Relaxed point defects in Ge4TeSe3 (Pmn21)

Each is one defect in a periodic cell, named by the atoms that it adds and removes. Nearby atoms may have rearranged, and its site needn't be the most stable one. Unless it was free, the lattice is the bulk crystal's, which may come from another functional.

One interstitial H atom (Ge32HSe24Te8, charge +1), relaxed in r2SCAN+rVV10:
65
Lattice="0 0 -11.6452 11.4305 0 -5.8226 0 -11.6346 -5.8226" pbc="T T T"
Ge 8.428 -10.008 -20.612
Ge 11.386 -7.262 -20.617
Te 11.413 -10.215 -20.14
Ge 8.64 -7.467 -17.658
Ge 5.944 -10.238 -17.622
Se 2.762 -10.078 -17.286
Se 8.487 -10.036 -17.308
Te 5.616 -7.226 -17.33
Se 11.347 -7.192 -17.285
Se 8.48 -4.215 -17.322
Se 11.391 -1.367 -17.277
Ge 2.847 -9.986 -14.656
Ge 8.401 -10.003 -14.716
Ge 11.396 -7.229 -14.732
Ge 2.906 -4.203 -14.726
Ge 8.46 -4.191 -14.745
Ge 11.408 -1.419 -14.695
Ge 5.701 -7.074 -14.577
Ge 5.727 -1.28 -14.577
Te 11.428 -10.219 -14.479
Se 5.702 -10.265 -14.397
Se 2.831 -7.407 -14.381
Se 8.508 -7.405 -14.394
Se 5.716 -4.44 -14.385
Te 11.405 -4.371 -14.396
Se 8.544 -1.586 -14.381
Ge 5.84 -10.223 -11.817
Ge 2.811 -7.483 -11.818
Ge 8.63 -7.481 -11.836
Ge 5.875 -4.414 -11.813
Ge 2.871 -1.738 -11.826
Ge 8.656 -1.682 -11.819
Ge 0.206 -10.474 -11.625
Ge 0.168 -4.649 -11.622
Se 2.763 -10.071 -11.469
Se 8.387 -10.049 -11.532
Te 5.627 -7.216 -11.513
Se 11.364 -7.12 -11.509
Se 2.761 -4.287 -11.471
Se 8.476 -4.236 -11.503
Te 5.665 -1.409 -11.513
Se 11.376 -1.403 -11.466
H 10.998 -9.799 -11.145
Ge 2.933 -9.983 -8.917
Ge 2.888 -4.195 -8.896
Ge 8.452 -4.209 -8.927
Ge 11.409 -1.519 -8.934
Ge 5.719 -7.066 -8.757
Ge 5.705 -1.274 -8.754
Se 5.751 -10.269 -8.557
Se 2.844 -7.391 -8.58
Se 8.526 -7.404 -8.582
Se 5.718 -4.441 -8.56
Te 11.405 -4.417 -8.572
Se 2.847 -1.592 -8.57
Se 8.525 -1.596 -8.575
Ge 0.494 -10.713 -6.148
Ge 2.79 -7.43 -6.027
Ge 5.885 -4.422 -5.989
Ge 2.835 -1.71 -6.011
Ge 8.597 -1.657 -6.02
Ge 0.166 -4.577 -5.818
Se 2.772 -4.274 -5.658
Te 5.642 -1.407 -5.687
Se 2.864 -1.61 -2.745

One interstitial H atom (Ge32HSe24Te8, charge -1), relaxed in r2SCAN+rVV10:
65
Lattice="0 0 -11.6452 11.4305 0 -5.8226 0 -11.6346 -5.8226" pbc="T T T"
Ge 8.455 -9.988 -20.582
Te 11.379 -10.166 -20.149
Ge 8.686 -7.471 -17.651
Ge 5.926 -10.223 -17.626
Se 8.503 -10.036 -17.318
Te 5.679 -7.193 -17.332
Se 11.368 -7.174 -17.345
Se 8.484 -4.196 -17.324
Se 11.376 -1.449 -17.239
Se 2.711 -10.417 -16.986
Ge 0.081 -7.275 -14.768
Ge 8.516 -9.978 -14.721
Ge 8.473 -4.186 -14.747
Ge 2.897 -4.124 -14.69
Ge 5.65 -7.064 -14.59
Ge 5.724 -1.26 -14.588
Ge 2.83 -10.089 -14.478
Se 2.843 -7.395 -14.484
Se 5.74 -10.237 -14.383
Se 8.511 -7.391 -14.408
Se 5.721 -4.417 -14.39
Te 11.399 -4.344 -14.396
Se 8.548 -1.586 -14.375
Ge 2.829 -7.485 -11.859
Ge 5.888 -10.188 -11.819
Ge 8.714 -7.455 -11.842
Ge 5.894 -4.391 -11.814
Ge 2.832 -1.653 -11.768
Ge 8.697 -1.647 -11.806
Ge 0.194 -4.586 -11.652
Ge 0.252 -10.379 -11.544
Se 2.794 -10.058 -11.508
Se 8.473 -10.015 -11.513
Te 5.673 -7.194 -11.529
Se 11.412 -7.221 -11.494
Se 2.763 -4.28 -11.475
Se 8.502 -4.204 -11.497
Te 5.675 -1.392 -11.495
Se 11.405 -1.34 -11.415
Ge 0.037 -7.224 -8.975
Se 2.733 -7.078 -8.861
Ge 2.867 -4.195 -8.924
Ge 8.48 -4.179 -8.917
Ge -0.001 -1.456 -8.868
Ge 2.98 -9.687 -8.836
Ge 5.721 -7.036 -8.793
Ge 5.734 -1.227 -8.746
Se 5.786 -10.286 -8.573
Se 8.502 -7.388 -8.579
Se 5.722 -4.425 -8.572
Te 11.407 -4.338 -8.6
Se 8.526 -1.574 -8.56
Se 2.843 -1.539 -8.555
Te 0.053 -10.133 -8.48
H 3.697 -8.994 -7.263
Ge 3.003 -7.859 -6.225
Ge 5.868 -4.38 -5.992
Ge 2.82 -1.663 -5.992
Ge 8.659 -1.639 -5.998
Ge 0.232 -4.664 -5.791
Ge 0.212 -10.504 -5.677
Te 5.657 -1.378 -5.681
Se 2.796 -4.236 -5.621
Ge 0.067 -1.406 -3.05
Se 2.857 -1.525 -2.723

One interstitial H atom (Ge32HSe24Te8, atomic moments summing to 0.6 μB), loosely relaxed in r2SCAN+rVV10:
65
Lattice="0 0 -11.6452 11.4305 0 -5.8226 0 -11.6346 -5.8226" pbc="T T T"
Ge 8.44 -10.012 -20.605
Ge 11.389 -7.271 -20.595
Te 11.403 -10.212 -20.222
Ge 8.673 -7.485 -17.672
Ge 5.904 -10.212 -17.633
Se 8.489 -10.037 -17.338
Te 5.668 -7.206 -17.332
Se 11.349 -7.192 -17.298
Se 8.463 -4.24 -17.32
Se 2.916 -9.901 -17.214
Se 11.267 -1.601 -17.213
Ge 8.439 -9.987 -14.752
Ge 11.366 -7.268 -14.759
Ge 2.89 -4.194 -14.727
Ge 8.454 -4.201 -14.738
Ge 11.354 -1.479 -14.68
Ge 2.886 -9.941 -14.636
Ge 5.699 -7.081 -14.575
Ge 5.694 -1.266 -14.582
Te 11.379 -10.189 -14.503
Se 5.708 -10.268 -14.401
Se 8.512 -7.395 -14.404
Se 5.72 -4.447 -14.383
Te 11.4 -4.393 -14.391
Se 8.522 -1.602 -14.365
Se 2.843 -7.376 -14.345
Ge 5.858 -10.209 -11.813
Ge 2.8 -7.474 -11.786
Ge 8.651 -7.501 -11.834
Ge 5.885 -4.408 -11.807
Ge 2.82 -1.7 -11.829
Ge 8.651 -1.668 -11.798
Ge 0.162 -10.427 -11.671
Ge 0.17 -4.594 -11.606
Se 8.407 -10.058 -11.541
Se 2.742 -10.043 -11.465
Te 5.632 -7.209 -11.508
Se 11.382 -7.145 -11.49
Se 2.766 -4.252 -11.463
Se 8.484 -4.23 -11.496
Te 5.623 -1.396 -11.509
Se 11.35 -1.382 -11.47
H 11.136 -9.963 -11.27
Ge 2.873 -9.996 -8.912
Ge 2.887 -4.189 -8.88
Ge 8.467 -4.198 -8.915
Ge 11.382 -1.46 -8.945
Ge 5.702 -7.082 -8.757
Ge 5.683 -1.266 -8.756
Se 5.723 -10.262 -8.569
Se 2.842 -7.418 -8.562
Se 8.514 -7.403 -8.6
Se 5.71 -4.445 -8.56
Te 11.398 -4.388 -8.572
Se 2.842 -1.597 -8.567
Se 8.533 -1.597 -8.569
Ge 0.68 -10.905 -6.208
Ge 2.837 -7.367 -5.998
Ge 5.869 -4.408 -5.986
Ge 2.813 -1.661 -6.004
Ge 8.614 -1.68 -5.998
Ge 0.156 -4.595 -5.799
Se 2.765 -4.22 -5.651
Te 5.617 -1.396 -5.68
Se 2.86 -1.623 -2.746
